Relaxed surfaces of NdCo3Si2 (P6/mmm)

Miller indices refer to the conventional cell with roughly a = 5.2 Å, c = 3.5 Å. A slab's termination, or an adsorbate's site, needn't be the most stable one. Unless it was free, the lattice is the bulk crystal's, which may come from another functional.

A (11-21) slab (30 Co, 10 Nd and 20 Si atoms), relaxed in r2SCAN with the first 14 atoms held:
60
Lattice="6.3113 0 0 0.6242 12.6071 0 0 0 26.0117" pbc="T T F"
Co 4.26 2.156 11.957
Co 4.572 8.459 11.957
Si 4.103 0.109 13.006
Co 2.052 1.16 13.006
Si 6.311 2.21 13.006
Nd 2.208 4.312 13.006
Co 5.363 4.312 13.006
Si 4.416 6.413 13.006
Co 2.364 7.463 13.006
Si 6.623 8.514 13.006
Nd 2.52 10.615 13.006
Co 5.676 10.615 13.006
Co 6.155 0.164 14.055
Co 6.467 6.468 14.055
Co 0.767 12.463 8.188
Nd 4.324 2.104 8.669
Si 0.42 4.003 8.703
Si 2.625 6.073 8.698
Nd 4.56 8.449 8.689
Si 0.728 10.255 8.69
Si 2.96 12.392 8.689
Co 1.19 1.853 8.968
Co 4.683 5.029 8.989
Co 1.701 8.182 8.994
Co 5.029 11.489 8.977
Co 2.357 4.138 9.835
Co 2.68 10.466 9.861
Nd 6.616 6.308 10.816
Co 3.143 0.038 10.888
Si 2.21 2.123 10.931
Co 6.42 3.175 10.883
Co 3.447 6.355 10.868
Co 6.737 9.469 10.87
Si 4.698 10.495 10.942
Nd 0.645 12.59 10.895
Si 4.38 4.204 10.974
Si 2.529 8.448 10.984
Si 1.887 0.175 15.028
Si 6.347 4.419 15.038
Co 0.969 2.268 15.144
Co 4.306 5.449 15.129
Si 2.205 6.5 15.081
Co 1.273 8.586 15.124
Nd 4.395 8.64 15.117
Si 6.653 10.736 15.07
Co 4.614 11.761 15.142
Nd 4.111 2.316 15.195
Co 2.059 4.485 16.177
Co 2.36 10.764 16.151
Co 2.714 0.441 17.017
Co 6.044 3.595 17.023
Co 3.226 6.77 17.044
Co 6.322 9.742 17.035
Nd 6.167 0.174 17.323
Si 1.79 2.551 17.313
Si 3.995 4.62 17.309
Nd 6.403 6.519 17.343
Si 2.08 8.839 17.323
Si 4.312 10.975 17.322
Co 4.272 8.768 17.823

A (11-21) slab (15 Co, 5 Nd and 10 Si atoms), relaxed in r2SCAN with the first 12 atoms held:
30
Lattice="6.3113 0 0 -0.3121 6.3035 0 0 0 24.9625" pbc="T T F"
Nd 0 0 10.908
Co 3.156 0 10.908
Si 4.103 2.101 10.908
Co -0.156 3.152 10.908
Si 1.896 4.202 10.908
Co 3.947 4.148 11.957
Nd 1.896 1.992 13.006
Co 5.051 1.992 13.006
Si 5.999 4.093 13.006
Co 1.74 5.144 13.006
Si 3.791 6.194 13.006
Co 5.843 6.14 14.055
Co 0.078 0.082 8.18
Nd 3.989 4.191 8.648
Si 2.27 0.211 8.717
Si 0.098 2.278 8.717
Co 4.368 1.066 8.956
Co 0.849 4.416 8.956
Co 2.069 2.174 9.858
Si 6.045 1.893 15.028
Si 1.592 6.131 15.028
Co 4.006 0.86 15.137
Co 0.661 4.043 15.137
Nd 3.8 3.993 15.189
Co 1.75 1.838 16.173
Co 5.744 2.706 17.02
Co 2.418 5.871 17.02
Si 3.691 1.672 17.307
Si 1.487 3.769 17.307
Nd 5.814 6.109 17.297

A (20-21) slab (36 Co, 12 Nd and 24 Si atoms), relaxed in r2SCAN with the first 26 atoms held:
72
Lattice="8.702 0 0 -3.2025 10.0606 0 0 0 26.9623" pbc="T T F"
Nd 5.499 1.751 11.574
Nd 3.898 6.781 11.574
Si 1.149 0.366 12.21
Si -0.453 5.396 12.21
Co 2.523 2.188 12.528
Co 1.723 4.703 12.528
Co 6.074 4.703 12.528
Co 0.922 7.219 12.528
Co 0.122 9.734 12.528
Co 4.473 9.734 12.528
Si 3.898 4.011 12.845
Si 2.297 9.041 12.845
Nd -0.453 2.626 13.481
Nd -2.054 7.656 13.481
Si 3.898 1.241 14.117
Si 2.297 6.271 14.117
Co 1.723 0.548 14.435
Co 6.074 0.548 14.435
Co 5.273 3.064 14.435
Co 0.122 5.579 14.435
Co 4.473 5.579 14.435
Co 3.672 8.094 14.435
Si 6.648 4.886 14.753
Si 5.047 9.916 14.753
Nd 2.297 3.501 15.388
Nd 0.696 8.531 15.388
Nd 5.235 9.98 7.886
Si 1.343 8.751 8.32
Si 2.795 3.658 8.358
Co 5.807 0.53 8.916
Si 7.142 2.453 8.915
Co 0.697 2.875 8.852
Co 4.862 2.874 8.916
Co 4.004 5.513 8.913
Si 5.678 7.169 8.911
Co 3.433 7.94 8.91
Co -0.876 8.135 8.873
Nd 1.008 5.888 9.487
Nd 2.781 0.865 9.578
Si 5.585 4.558 10.175
Si 3.809 9.519 10.432
Co -0.303 1.271 10.572
Co -2.718 8.843 10.572
Co 1.613 8.813 10.606
Co -1.016 3.823 10.652
Co 3.297 3.828 10.655
Co -1.822 6.353 10.658
Si 1.148 3.098 10.981
Si -0.521 8.194 11.024
Si 6.716 2.088 15.939
Si 5.047 7.184 15.981
Co -0.685 3.929 16.304
Co -1.491 6.459 16.31
Co 2.898 6.454 16.307
Co 0.212 1.439 16.391
Co 4.582 1.47 16.357
Co -2.204 9.011 16.39
Si 2.386 0.763 16.53
Si 0.61 5.724 16.788
Nd 3.414 9.417 17.384
Nd 5.188 4.394 17.475
Co 2.191 4.769 18.049
Co 1.333 7.409 18.046
Si -0.947 7.829 18.047
Co 0.388 9.752 18.046
Co 7.072 2.147 18.089
Co 2.762 2.342 18.053
Si 0.518 3.113 18.051
Co 5.498 7.407 18.11
Si 4.852 1.531 18.642
Si 3.4 6.624 18.605
Nd 0.96 0.302 19.076

A (10-11) slab (30 Co, 10 Nd and 20 Si atoms), relaxed in r2SCAN with the first 18 atoms held:
60
Lattice="6.3113 0 0 1.8957 9.5903 0 0 0 29.312" pbc="T T F"
Si 5.999 2.762 12.817
Si 3.791 7.557 12.817
Co 1.74 3.707 13.277
Co 5.843 8.502 13.277
Si 3.791 4.651 13.737
Si 7.895 9.447 13.737
Co 0.636 1.746 14.656
Nd 3.791 1.746 14.656
Co 5.843 4.143 14.656
Nd 1.584 6.541 14.656
Co 4.739 6.541 14.656
Co 3.635 8.938 14.656
Si 1.584 3.635 15.575
Si 5.687 8.43 15.575
Co 3.635 4.58 16.035
Co 7.739 9.375 16.035
Si 1.584 0.729 16.495
Si 5.687 5.524 16.495
Co 4.482 2.071 8.149
Si 6.522 3.03 8.193
Si 4.387 7.796 8.259
Nd 6.29 0.016 8.891
Nd 4.069 4.746 8.932
Co 3.09 0.095 9.201
Co 2.067 2.317 9.207
Co 7.19 4.837 9.348
Co 6.168 7.097 9.356
Si 1.981 6.725 9.994
Si 4.091 1.861 10.23
Co 6.123 2.803 10.488
Co 3.943 7.64 10.525
Si 6.023 8.663 10.949
Si 1.922 3.726 10.982
Nd 1.838 0.836 11.878
Co 5.091 0.872 11.948
Co 3.962 3.295 11.927
Co 2.836 5.655 11.853
Nd 5.997 5.681 11.873
Co 1.729 8.069 11.86
Co 3.621 0.196 17.385
Co 2.492 2.619 17.364
Nd 5.744 2.655 17.434
Nd 3.482 7.401 17.439
Co 1.438 5.013 17.452
Co 6.643 7.426 17.459
Si 7.556 9.356 18.33
Si 3.455 4.418 18.363
Co 1.459 0.688 18.824
Co 5.536 5.441 18.787
Si 3.491 1.63 19.082
Si 7.498 6.356 19.318
Co 3.31 5.984 19.956
Co 2.288 8.245 19.964
Co 5.516 1.174 20.105
Co 4.493 3.396 20.111
Nd 1.293 3.475 20.421
Nd 5.41 8.335 20.38
Si 1.06 0.461 21.119
Si 5.091 5.286 21.053
Co 3.101 1.42 21.163

A (10-10) slab (9 Co, 3 Nd and 6 Si atoms), relaxed in r2SCAN with the first 6 atoms held:
18
Lattice="3.4589 0 0 0 5.279 0 0 0 27.7113" pbc="T T F"
Co 1.729 0 12.332
Nd 0 2.64 12.332
Si 0 0 13.856
Co 1.729 1.32 14.618
Co 1.729 3.959 14.618
Si 0 2.64 15.38
Nd 0 0 7.757
Co 1.729 2.64 7.88
Si 0 2.64 9.259
Co 1.729 1.303 10.058
Co 1.729 3.976 10.058
Si 0 0 10.798
Nd 0 0 16.866
Co 1.729 2.64 16.929
Si 0 2.64 18.559
Co 1.729 1.281 19.146
Co 1.729 3.998 19.146
Si 0 0 19.78

A (30-31) slab (48 Co, 16 Nd and 32 Si atoms), relaxed in r2SCAN with the first 26 atoms held:
96
Lattice="10.558 0 0 2.6395 11.3392 0 0 0 26.6765" pbc="T T F"
Co 2.64 7.913 11.944
Co 7.919 7.913 11.944
Si 5.279 1.936 12.641
Si 10.558 1.936 12.641
Co 1.32 3.826 12.641
Co 3.959 3.826 12.641
Co 6.599 3.826 12.641
Co 9.238 3.826 12.641
Si 2.64 5.716 12.641
Si 7.919 5.716 12.641
Nd 5.279 9.496 12.641
Nd 10.558 9.496 12.641
Co 2.64 11.079 13.338
Co 7.919 11.079 13.338
Nd 2.64 1.322 14.036
Nd 7.919 1.322 14.036
Si 5.279 5.102 14.036
Si 10.558 5.102 14.036
Co 3.959 6.992 14.036
Co 6.599 6.992 14.036
Co 9.238 6.992 14.036
Co 11.878 6.992 14.036
Si 2.64 8.882 14.036
Si 7.919 8.882 14.036
Co 5.279 2.905 14.733
Co 10.558 2.905 14.733
Co 10.55 9.732 7.994
Si 8.075 3.745 8.435
Si 2.776 3.805 8.4
Si 10.719 7.537 8.443
Nd 12.965 11.147 8.425
Nd 7.805 11.105 8.483
Si 5.521 7.473 8.557
Co 6.604 5.499 8.658
Co 11.834 5.538 8.652
Co 4.01 5.726 8.708
Co 9.292 5.674 8.707
Co 7.962 1.624 9.194
Co 2.682 1.678 9.24
Si 2.509 7.028 9.727
Si 7.794 7.039 9.717
Nd 5.343 3.171 9.769
Nd 10.66 3.166 9.79
Co 4.011 8.717 9.784
Co 9.238 8.741 9.834
Si 5.081 10.789 9.815
Co 11.873 8.937 9.931
Co 6.556 8.989 9.921
Si 10.405 10.79 9.88
Co 2.654 4.738 10.595
Co 7.93 4.759 10.608
Co 3.979 0.557 11.186
Co 9.271 0.583 11.198
Si 8.01 2.553 11.229
Nd 10.522 6.327 11.244
Si 2.769 10.124 11.214
Co 1.324 0.745 11.291
Co 6.59 0.738 11.274
Si 2.748 2.546 11.274
Nd 5.242 6.303 11.281
Si 8.035 10.115 11.263
Si 10.442 0.703 15.414
Nd 2.676 4.516 15.396
Nd 7.955 4.491 15.433
Si 5.171 8.272 15.403
Si 10.466 8.265 15.447
Co 6.595 10.073 15.385
Co 11.886 10.08 15.402
Si 5.149 0.694 15.462
Co 9.206 10.235 15.478
Co 3.939 10.261 15.491
Co 5.264 6.08 16.082
Co 10.546 6.059 16.069
Co 6.603 1.881 16.745
Si 8.071 0.028 16.797
Co 1.363 1.829 16.756
Co 9.239 2.078 16.843
Si 2.838 0.03 16.861
Co 3.908 2.101 16.892
Si 5.41 3.79 16.95
Nd 2.576 7.648 16.908
Nd 7.817 7.652 16.887
Si 10.683 3.779 16.959
Co 5.236 9.14 17.436
Co 10.514 9.194 17.482
Co 3.908 5.092 17.969
Co 9.185 5.144 17.969
Co 1.315 5.319 18.018
Co 6.642 5.28 18.025
Si 2.397 3.346 18.119
Si 7.757 3.281 18.234
Si 10.401 7.073 18.242
Nd 2.753 11.052 18.193
Si 5.143 7.013 18.276
Nd 8.151 11.01 18.251
Co 7.926 1.086 18.682
